Relaxed surfaces of TaOClI2 (C2/m)

Miller indices refer to the conventional cell with roughly a = 14.3 Å, b = 3.8 Å, c = 11.8 Å, beta = 118.5°. A slab's termination, or an adsorbate's site, needn't be the most stable one. Unless it was free, the lattice is the bulk crystal's, which may come from another functional.

A (20-1) slab (4 Cl, 8 I, 4 O and 4 Ta atoms), relaxed in r2SCAN+rVV10:
20
Lattice="3.8399 0 0 1.9199 10.5806 0 0 0 27.2933" pbc="T T F"
I 3.84 8.544 7.4
Cl 1.92 1.44 8.494
I 1.92 5.12 8.74
Ta 3.84 9.802 9.738
O 1.92 9.934 9.768
O 3.84 2.94 10.406
Ta 1.92 3.082 10.428
I 3.84 7.738 11.404
Cl 1.92 0.854 11.67
I 1.92 4.355 12.753
I 1.92 9.64 14.541
Cl 3.84 2.56 15.624
I 3.84 6.257 15.889
Ta 3.84 0.333 16.865
O 1.92 0.474 16.887
O 1.92 4.061 17.525
Ta 3.84 4.193 17.555
I 1.92 8.875 18.553
Cl 3.84 1.974 18.799
I 3.84 5.451 19.894

A (001) slab (4 Cl, 8 I, 4 O and 4 Ta atoms), relaxed in r2SCAN+rVV10:
20
Lattice="3.8399 0 0 -1.9199 7.1929 0 0 0 33.6523" pbc="T T F"
I 1.92 6.474 7.449
I 0 3.116 8.843
Ta 0 0.625 9.737
O 1.92 0.57 9.869
Cl 1.92 5.665 11.076
Cl 0 1.532 12.118
O 0 6.626 13.326
Ta 1.92 6.572 13.456
I 1.92 4.076 14.347
I 0 0.707 15.752
I 0 4.811 17.9
I 1.92 1.442 19.305
Ta 0 6.139 20.196
O 1.92 6.086 20.326
Cl 0 3.987 21.534
Cl 0 7.047 22.576
O 1.92 4.948 23.783
Ta 0 4.894 23.915
I 0 2.403 24.81
I 0 6.237 26.203

A (40-1) slab (6 Cl, 12 I, 6 O and 6 Ta atoms), relaxed in r2SCAN+rVV10:
30
Lattice="3.8399 0 0 1.9199 21.2455 0 0 0 29.1039" pbc="T T F"
I 3.84 6.408 7.439
Cl 3.84 9.369 9.566
Ta 3.84 6.867 10.051
O 1.92 6.984 10.122
I 1.92 16.541 10.943
I 3.84 4.391 11.014
I 3.84 12.81 10.99
O 1.92 10.204 11.843
Ta 3.84 10.329 11.914
Cl 3.84 7.822 12.393
Cl 1.92 19.459 13.163
Ta 1.92 16.94 13.567
O 3.84 17.061 13.636
I 3.84 10.778 14.524
I 1.92 14.444 14.456
I 3.84 1.595 14.648
I 1.92 5.261 14.58
O 3.84 20.223 15.468
Ta 1.92 20.344 15.537
Cl 1.92 17.825 15.941
Cl 1.92 8.217 16.711
Ta 1.92 5.71 17.19
O 3.84 5.835 17.261
I 1.92 3.229 18.114
I 1.92 11.648 18.09
I 1.92 20.744 18.16
O 3.84 9.055 18.982
Ta 1.92 9.172 19.053
Cl 1.92 6.67 19.538
I 1.92 9.631 21.665

A (100) slab (6 Cl, 12 I, 6 O and 6 Ta atoms), relaxed in r2SCAN+rVV10:
30
Lattice="3.8399 0 0 0 11.8154 0 0 0 35.7021" pbc="T T F"
I 0 4.095 7.41
Ta 0 3.719 10.035
O 1.92 3.808 10.141
I 0 1.067 10.177
Cl 0 6.249 10.346
Cl 0 3.906 12.559
I 0 9.085 12.738
O 1.92 6.341 12.772
Ta 0 6.438 12.876
I 1.92 0.76 13.816
I 0 6.065 15.5
Ta 1.92 0.38 16.437
O 0 0.471 16.546
I 1.92 9.544 16.534
Cl 1.92 2.913 16.741
Cl 1.92 0.56 18.961
O 0 3.002 19.156
I 1.92 5.744 19.168
Ta 1.92 3.093 19.265
I 0 9.223 20.202
I 1.92 2.713 21.886
Ta 0 8.85 22.826
O 1.92 8.947 22.93
I 0 6.203 22.964
Cl 0 11.383 23.144
Cl 0 9.04 25.356
I 0 2.406 25.525
O 1.92 11.48 25.561
Ta 0 11.569 25.667
I 0 11.194 28.292

A (10-1) slab (6 Cl, 12 I, 6 O and 6 Ta atoms), relaxed in r2SCAN+rVV10:
30
Lattice="3.8399 0 0 0 13.703 0 0 0 32.311" pbc="T T F"
I 0 2.619 7.369
Cl 0 13.098 9.118
O 1.92 1.684 9.95
Ta 0 1.817 9.893
I 0 9.562 10.015
I 0 4.128 11.187
Ta 0 11.864 11.339
O 1.92 11.992 11.297
Cl 0 0.573 12.118
I 1.92 7.374 12.958
I 0 10.989 13.844
Cl 1.92 4.078 14.641
I 1.92 0.534 15.53
O 0 6.346 15.499
Ta 1.92 6.481 15.453
O 0 2.963 16.812
I 1.92 8.775 16.781
Ta 1.92 2.828 16.858
Cl 1.92 5.231 17.67
I 0 12.023 18.467
I 1.92 1.935 19.353
Cl 0 8.735 20.193
O 1.92 11.02 21.014
Ta 0 11.147 20.972
I 0 5.18 21.124
I 0 13.45 22.296
Ta 0 7.492 22.418
O 1.92 7.625 22.361
Cl 0 9.914 23.193
I 0 6.689 24.942

A (20-3) slab (6 Cl, 12 I, 6 O and 6 Ta atoms), relaxed in r2SCAN+rVV10:
30
Lattice="3.8399 0 0 -1.9199 19.159 0 0 0 30.4707" pbc="T T F"
I 0 1.54 7.39
Ta 0 1.468 10.039
Cl 1.92 18.082 9.969
O 1.92 1.353 10.127
I 0 4.044 10.648
I 1.92 7.674 11.38
I 1.92 14.934 11.862
Ta 1.92 17.525 12.445
O 0 17.633 12.365
Cl 0 0.9 12.52
Cl 1.92 5.038 13.962
Ta 1.92 7.583 14.032
O 0 7.467 14.113
I 1.92 10.163 14.633
I 1.92 17.431 15.095
I 0 13.787 15.376
I 1.92 1.896 15.838
Ta 1.92 4.476 16.439
O 0 4.592 16.358
Cl 1.92 7.02 16.509
Cl 0 11.159 17.951
Ta 0 13.693 18.025
O 1.92 13.584 18.105
I 0 16.284 18.608
I 1.92 4.385 19.091
I 0 8.015 19.822
O 1.92 10.705 20.344
Ta 0 10.591 20.432
Cl 0 13.136 20.501
I 0 10.519 23.081

A (101) slab (8 Cl, 16 I, 8 O and 8 Ta atoms), relaxed in r2SCAN+rVV10:
40
Lattice="3.8399 0 0 0 22.4797 0 0 0 32.6917" pbc="T T F"
I 0 21.276 7.417
I 0 17.191 7.901
Ta 0 19.432 9.323
O 1.92 19.447 9.459
I 1.92 14.687 10.76
Cl 0 21.28 11.071
I 1.92 10.618 11.328
Cl 0 18.074 11.459
Ta 1.92 12.887 12.704
O 0 12.902 12.843
O 1.92 19.906 13.071
Ta 0 19.919 13.215
I 0 8.186 14.159
Cl 1.92 14.771 14.408
I 0 4.108 14.718
I 0 22.128 14.678
Cl 1.92 11.592 14.89
I 0 18.059 15.098
Ta 0 6.379 16.096
O 1.92 6.391 16.235
O 0 13.47 16.457
Ta 1.92 13.482 16.596
I 1.92 1.801 17.593
Cl 0 8.269 17.801
I 1.92 15.753 17.974
I 1.92 20.212 18.014
Cl 0 5.09 18.284
I 1.92 11.675 18.532
Ta 1.92 22.422 19.477
O 0 22.435 19.621
O 1.92 6.959 19.849
Ta 0 6.974 19.988
Cl 1.92 1.787 21.233
I 0 9.243 21.364
Cl 1.92 21.06 21.621
I 0 5.174 21.932
O 0 0.414 23.232
Ta 1.92 0.429 23.368
I 1.92 2.67 24.791
I 1.92 21.064 25.275

A (201) slab (6 Cl, 12 I, 6 O and 6 Ta atoms), relaxed in r2SCAN+rVV10:
30
Lattice="3.8399 0 0 1.9199 16.4539 0 0 0 32.239" pbc="T T F"
I 3.846 0.597 7.374
I 1.926 13.173 8.725
Ta 1.926 15.666 9.636
O 3.846 15.708 9.766
Cl 3.845 1.395 10.94
I 3.84 11.327 12.004
Cl 1.926 14.807 12.017
O 1.925 0.493 13.195
Ta 3.845 0.538 13.331
I 3.84 7.464 13.413
I 3.844 3.015 14.272
Ta 3.841 9.974 14.281
O 1.92 10.016 14.415
Cl 3.838 12.183 15.546
I 1.926 15.588 15.575
I 1.914 5.772 16.664
Cl 3.842 9.178 16.693
O 1.92 11.344 17.824
I 1.916 1.891 17.967
Ta 3.839 11.387 17.958
I 3.84 13.896 18.826
Ta 1.915 4.369 18.908
O 3.835 4.413 19.044
Cl 1.913 6.553 20.222
I 3.84 10.034 20.235
Cl 1.914 3.511 21.299
O 3.834 5.652 22.473
Ta 1.914 5.695 22.603
I 1.914 8.188 23.514
I 1.914 4.309 24.865
